Relaxed structures: Fm-3m YSb(100) on Fm-3m K2PdCl6(100)

5 cells of YSb(100) on 2 of K2PdCl6(100), with [031] along [001]; the film is strained by −1.7% and −1.7% in the plane and +0.6% along its normal. The learned potential PET-MAD placed the film on the substrate, for up to three pairs of terminations. DFT then relaxed up to 6 Å on each side of the interface, with the rest of the substrate held and the rest of the film rigid, and the same atoms of each slab alone.

The interface (60 Cl, 20 K, 10 Pd, 20 Sb and 20 Y atoms), relaxed in r2SCAN+rVV10:
130
Lattice="6.8025 6.8025 0 -6.8025 6.8025 0 0 0 50.4" pbc="T T F"
Cl -0.022 6.796 7.039
Cl 6.781 6.796 7.039
K -0.058 3.399 7.482
K -0.058 10.201 7.482
Cl 1.641 1.642 9.392
Cl -5.154 5.159 9.395
Cl -1.642 5.159 9.438
Cl 1.648 5.159 9.395
Cl 5.16 5.159 9.438
Pd 0.001 6.798 9.38
Cl -1.657 8.424 9.426
Cl 1.641 8.444 9.392
Cl 5.145 8.424 9.426
Pd 0.001 13.601 9.38
Cl -6.78 6.8 11.698
Cl 0.023 6.8 11.698
K -3.396 6.802 11.819
K 3.406 6.802 11.819
K 0.003 3.399 11.896
Cl 3.395 3.399 11.946
K 0.003 10.202 11.896
Cl 3.395 10.202 11.946
Cl -1.76 1.76 14.272
Cl 1.76 1.76 14.272
Pd -3.401 3.401 14.272
Pd 3.401 3.401 14.272
Cl -5.043 5.043 14.272
Cl -1.76 5.043 14.272
Cl 1.76 5.043 14.272
Cl 5.043 5.043 14.272
Cl -1.76 8.562 14.272
Cl 1.76 8.562 14.272
Cl -3.401 3.401 16.594
Cl 3.401 3.401 16.594
K 0 3.401 16.677
K -3.401 6.802 16.677
K 3.401 6.802 16.677
K 0 10.204 16.677
Cl 0 0 16.76
Cl 0 6.802 16.76
Pd 0 0 19.082
Cl -1.642 1.642 19.082
Cl 1.642 1.642 19.082
Cl -5.161 5.161 19.082
Cl -1.642 5.161 19.082
Cl 1.642 5.161 19.082
Cl 5.161 5.161 19.082
Pd 0 6.802 19.082
Cl -1.642 8.444 19.082
Cl 1.642 8.444 19.082
Cl 0 0 21.404
Cl 0 6.802 21.404
K 0 3.401 21.487
K -3.401 6.802 21.487
K 3.401 6.802 21.487
K 0 10.204 21.487
Cl -3.401 3.401 21.571
Cl 3.401 3.401 21.571
Cl -1.76 1.76 23.892
Cl 1.76 1.76 23.892
Pd -3.401 3.401 23.892
Pd 3.401 3.401 23.892
Cl -5.043 5.043 23.892
Cl -1.76 5.043 23.892
Cl 1.76 5.043 23.892
Cl 5.043 5.043 23.892
Cl -1.76 8.562 23.892
Cl 1.76 8.562 23.892
K -0.03 3.371 26.136
K 3.41 6.83 26.24
Cl -3.337 10.178 26.218
Cl 3.344 10.227 26.218
K -3.479 6.774 26.344
K 0.024 10.321 26.274
Cl 0.06 13.469 26.295
Cl -0.362 7.243 26.613
Cl 1.573 5.186 28.217
Cl -1.679 1.688 28.379
Cl 1.651 1.675 28.517
Pd -0.035 0.077 28.648
Cl -1.683 5.123 28.684
Cl 5.113 5.234 28.737
Cl -5.137 5.297 28.894
Pd -0.024 6.738 28.872
Cl 1.614 8.401 28.976
Cl -1.715 8.193 29.58
K 0.032 3.339 30.309
K -0.002 10.384 30.606
Cl -0.398 0.505 31.265
Cl 0.699 6.063 31.283
Y -0.6 1.196 33.795
Sb 2.105 2.647 33.834
Sb -1.993 3.97 33.812
Y 0.712 5.418 33.825
Sb 3.462 6.703 33.934
Sb -0.653 8.158 33.943
Y -3.34 6.714 34.023
Sb 0.771 12.062 33.961
Y 2.125 9.399 34.151
Y -2.012 10.811 34.178
Y 2.069 2.63 36.99
Y -1.96 3.983 36.982
Y 3.457 6.71 37.036
Y -0.624 8.06 37.04
Y 0.736 12.16 37.047
Sb -0.623 1.261 37.054
Sb 0.733 5.353 37.063
Sb -3.345 6.709 37.092
Sb 2.106 9.43 37.156
Sb -1.996 10.79 37.168
Sb 2.094 2.628 40.132
Sb -1.988 3.989 40.132
Sb 3.454 6.71 40.132
Sb -0.627 8.07 40.132
Sb 0.733 12.152 40.132
Y -0.625 1.266 40.217
Y 0.735 5.347 40.217
Y -3.346 6.708 40.217
Y 2.096 9.429 40.217
Y -1.986 10.789 40.217
Y 2.093 2.629 43.129
Y -1.989 3.989 43.129
Y 3.453 6.71 43.129
Y -0.628 8.071 43.129
Y 0.732 12.152 43.129
Sb -0.627 1.268 43.406
Sb 0.733 5.35 43.406
Sb -3.349 6.71 43.406
Sb 2.093 9.431 43.406
Sb -1.988 10.792 43.406

The strained slab of Fm-3m YSb(100) alone (20 Sb and 20 Y atoms), relaxed in r2SCAN+rVV10:
40
Lattice="6.8025 6.8025 0 -6.8025 6.8025 0 0 0 23.04" pbc="T T F"
Sb 2.086 2.632 6.741
Sb -1.996 3.993 6.741
Sb 3.446 6.714 6.742
Sb -0.635 8.074 6.742
Sb 0.725 12.156 6.742
Y -0.635 1.272 6.989
Y 0.725 5.353 6.989
Y -3.356 6.714 6.989
Y 2.086 9.435 6.989
Y -1.996 10.795 6.989
Y 2.086 2.632 9.918
Y -1.996 3.992 9.918
Y 3.446 6.713 9.918
Y -0.635 8.074 9.918
Y 0.725 12.155 9.918
Sb -0.635 1.271 10.01
Sb 0.726 5.353 10.01
Sb -3.356 6.713 10.01
Sb 2.086 9.434 10.01
Sb -1.995 10.795 10.01
Sb 2.086 2.63 13.026
Sb -1.995 3.99 13.026
Sb 3.447 6.712 13.026
Sb -0.635 8.072 13.026
Sb 0.726 12.153 13.026
Y -0.633 1.268 13.111
Y 0.728 5.349 13.111
Y -3.354 6.71 13.111
Y 2.088 9.431 13.111
Y -1.993 10.791 13.111
Y 2.085 2.63 16.023
Y -1.996 3.991 16.023
Y 3.446 6.712 16.023
Y -0.636 8.072 16.023
Y 0.725 12.154 16.023
Sb -0.635 1.27 16.3
Sb 0.725 5.352 16.3
Sb -3.356 6.712 16.3
Sb 2.086 9.433 16.3
Sb -1.996 10.794 16.3
